Relaxed surfaces of CuIn3P2Te2 (P-4m2)

Miller indices refer to the conventional cell with roughly a = 4.3 Å, c = 12.3 Å. A slab's termination, or an adsorbate's site, needn't be the most stable one. Unless it was free, the lattice is the bulk crystal's, which may come from another functional.

A (001) slab (4 Cu, 12 In, 8 P and 8 Te atoms), relaxed in r2SCAN+rVV10 with the first 18 atoms held:
32
Lattice="5.9683 0 0 0 5.9683 0 0 0 38.3838" pbc="T T F"
In 0 0 13.181
In 2.984 2.984 13.181
P 4.476 1.492 14.599
P 1.492 4.476 14.599
In 2.984 0 16.012
In 0 2.984 16.012
Te 1.492 1.492 17.779
Te 4.476 4.476 17.779
Cu 0 0 19.192
Cu 2.984 2.984 19.192
Te 4.476 1.492 20.605
Te 1.492 4.476 20.605
In 2.984 0 22.372
In 0 2.984 22.372
P 1.492 1.492 23.785
P 4.476 4.476 23.785
In 0 0 25.203
In 2.984 2.984 25.203
Cu 0 0 8.409
Te 4.277 1.691 8.44
Te 1.691 4.277 8.44
In 2.984 0 10.269
In 0 2.984 10.269
P 1.484 1.484 11.728
P 4.485 4.485 11.728
P 4.468 1.501 26.656
P 1.501 4.468 26.656
In 2.984 0 28.115
In 0 2.984 28.115
Te 1.293 1.293 29.944
Te 4.675 4.675 29.944
Cu 2.984 2.984 29.975
